Relaxed crystal structures

ScGa5(BO3)6 (P-3), relaxed in r2SCAN:
{"group": "P-3", "cell": {"a": 4.599, "c": 14.417}, "sites": [["Sc", "1a", 0, 0, 0], ["Ga", "1b", 0, 0, 0.5], ["Ga", "2d", "1/3", "2/3", 0.1734], ["Ga", "2d", "1/3", "2/3", 0.6634], ["B", "2c", 0, 0, 0.2549], ["B", "2d", "1/3", "2/3", 0.9071], ["B", "2d", "1/3", "2/3", 0.4183], ["O", "6g", 0.3001, 0.001, 0.2548], ["O", "6g", 0.625, 0.6536, 0.9092], ["O", "6g", 0.0335, 0.6667, 0.4183]]}

ScGa5(BO3)6 (C2), relaxed in r2SCAN:
{"group": "C2", "cell": {"a": 7.967, "b": 13.809, "c": 10.977, "beta": 118.96}, "sites": [["Sc", "4c", 0.2513, 0.1671, 0.1268], ["Ga", "4c", 0.2516, 0.4997, 0.1279], ["Ga", "4c", 0.2524, 0.8332, 0.128], ["Ga", "4c", 0.2522, 0.0001, 0.3774], ["Ga", "4c", 0.2509, 0.3331, 0.3779], ["Ga", "4c", 0.2518, 0.6669, 0.3775], ["B", "2a", 0, -0.0051, 0], ["B", "2a", 0, 0.3378, 0], ["B", "2a", 0, 0.6648, 0], ["B", "4c", 0.5049, -0.0021, 0.2559], ["B", "4c", 0.5058, 0.3351, 0.254], ["B", "4c", 0.4999, 0.667, 0.2559], ["B", "2b", 0, 0, 0.5], ["B", "2b", 0, 0.3335, 0.5], ["B", "2b", 0, 0.6668, 0.5], ["O", "2a", 0, 0.0938, 0], ["O", "2a", 0, 0.437, 0], ["O", "2a", 0, 0.7649, 0], ["O", "4c", 0.1512, 0.9465, -0.0001], ["O", "4c", 0.141, 0.2864, -0.0099], ["O", "4c", 0.1549, 0.6152, 0.0092], ["O", "4c", 0.5048, 0.8984, 0.2529], ["O", "4c", 0.511, 0.2358, 0.2587], ["O", "4c", 0.5009, 0.5669, 0.2524], ["O", "4c", 0.3568, 0.0466, 0.259], ["O", "4c", 0.3504, 0.3827, 0.2499], ["O", "4c", 0.3477, 0.7165, 0.2524], ["O", "4c", 0.6505, 0.0498, 0.2525], ["O", "4c", 0.6517, 0.3858, 0.2501], ["O", "4c", 0.6516, 0.7172, 0.2605], ["O", "2b", 0, 0.0999, 0.5], ["O", "2b", 0, 0.4331, 0.5], ["O", "2b", 0, 0.7668, 0.5], ["O", "4c", 0.1492, 0.9498, 0.4992], ["O", "4c", 0.15, 0.2837, 0.5007], ["O", "4c", 0.1497, 0.6167, 0.4996]]}
